Relaxed point defects in ReSi (P213)

Each is one defect in a periodic cell, named by the atoms that it adds and removes. Nearby atoms may have rearranged, and its site needn't be the most stable one. Unless it was free, the lattice is the bulk crystal's, which may come from another functional.

One Si vacancy (Re32Si31), relaxed in r2SCAN:
63
Lattice="9.5373 0 0 0 9.5373 0 0 0 9.5373" pbc="T T T"
Re 0.611 0.611 0.611
Re 5.384 5.366 0.611
Re 5.446 0.66 0.671
Si 1.615 3.156 0.712
Re 0.671 5.446 0.66
Si 6.405 7.901 0.749
Si 6.4 3.081 0.755
Si 1.663 7.882 0.755
Si 3.156 0.712 1.615
Si 7.916 5.498 1.643
Si 7.882 0.755 1.663
Re 8.941 3.018 1.748
Si 3.132 5.493 1.701
Re 4.15 7.77 1.737
Re 8.882 7.81 1.748
Re 4.044 3.059 1.802
Re 6.528 4.123 2.984
Re 1.748 8.941 3.018
Re 6.515 8.891 3.048
Si 5.493 1.701 3.132
Re 1.802 4.044 3.059
Si 0.755 6.4 3.081
Si 0.712 1.615 3.156
Si 5.416 6.3 3.165
Re 3.059 1.802 4.044
Si 8.781 4.004 4.012
Si 4.012 8.781 4.004
Si 8.814 8.811 4.048
Re 2.984 6.528 4.123
Re 7.808 6.516 4.085
Re 7.77 1.737 4.15
Re 5.366 0.611 5.384
Re 0.66 0.671 5.446
Si 6.3 3.165 5.416
Re 0.611 5.384 5.366
Si 1.701 3.132 5.493
Re 5.46 5.46 5.46
Si 6.416 7.844 5.527
Si 1.643 7.916 5.498
Si 3.165 5.416 6.3
Si 7.901 0.749 6.405
Si 3.081 0.755 6.4
Si 7.844 5.527 6.416
Re 4.123 2.984 6.528
Re 8.891 3.048 6.515
Re 4.085 7.808 6.516
Re 8.918 7.774 6.505
Re 6.516 4.085 7.808
Re 1.737 4.15 7.77
Si 5.527 6.416 7.844
Re 1.748 8.882 7.81
Re 6.505 8.918 7.774
Si 5.498 1.643 7.916
Si 0.755 1.663 7.882
Si 0.749 6.405 7.901
Si 4.004 4.012 8.781
Si 8.811 4.048 8.814
Si 4.048 8.814 8.811
Si 8.777 8.777 8.777
Re 3.018 1.748 8.941
Re 7.81 1.748 8.882
Re 3.048 6.515 8.891
Re 7.774 6.505 8.918
